Relaxed point defects in ZnSnN2 (Pna21)

Each is one defect in a periodic cell, named by the atoms that it adds and removes. Nearby atoms may have rearranged, and its site needn't be the most stable one. Unless it was free, the lattice is the bulk crystal's, which may come from another functional.

One N vacancy (N31Sn16Zn16), relaxed in r2SCAN:
63
Lattice="5.847 6.733 -5.4741 -5.847 -6.733 -5.4741 11.694 26.9322 0" pbc="T T T"
N 3.416 5.893 -8.853
N 3.383 9.275 -8.899
N 6.324 14.307 -8.891
N 9.259 19.356 -8.89
N 9.251 22.749 -8.899
Zn 2.442 4.201 -8.211
Sn 2.415 7.582 -8.2
Sn 5.327 9.291 -8.237
Zn 5.36 12.645 -8.205
Zn 8.315 17.679 -8.204
Sn 8.282 21.048 -8.242
Sn 11.188 22.697 -8.2
Zn 11.068 25.872 -8.106
N -3.389 -2.52 -6.154
N 2.462 4.216 -6.155
N 2.461 10.936 -6.156
N 5.385 12.628 -6.158
N 8.308 17.682 -6.156
N -0.483 2.524 -6.13
N 2.447 7.592 -6.125
N 5.37 9.264 -6.141
N 8.29 14.321 -6.122
N 5.364 15.987 -6.125
N 8.304 21.053 -6.148
N 11.213 22.724 -6.126
N 11.23 26.094 -6.141
N 14.132 27.79 -6.143
Zn 0.495 0.861 -5.455
Sn 0.511 4.217 -5.492
Sn 3.428 5.902 -5.469
Zn 0.486 7.577 -5.464
Zn 3.411 9.267 -5.455
Sn 3.436 12.64 -5.497
Zn 6.33 14.306 -5.472
Zn 9.265 16.001 -5.485
Sn 6.374 17.661 -5.47
Zn 9.26 22.739 -5.455
Zn 15.097 29.46 -5.488
Sn -2.418 -0.83 -5.449
Sn 6.365 10.952 -5.448
Sn 9.292 19.364 -5.448
Sn 12.225 24.395 -5.445
N 0.468 0.844 -3.393
N 0.488 4.237 -3.408
N 3.408 5.911 -3.392
N 3.421 9.275 -3.412
N 6.327 10.93 -3.378
N 6.323 14.288 -3.421
N 6.331 17.68 -3.389
N 9.247 19.375 -3.377
N 9.222 22.716 -3.414
N 12.181 24.4 -3.373
Sn 5.413 9.142 -2.759
Sn 8.107 21.047 -2.774
Zn 2.422 4.208 -2.729
Sn 2.414 7.609 -2.721
Zn 5.357 12.601 -2.735
Zn 8.298 17.692 -2.729
Sn 11.156 22.708 -2.728
Zn 11.215 26.079 -2.744
N 5.376 12.645 -0.688
N 11.231 26.096 -0.651
Zn 0.501 0.845 -0.307
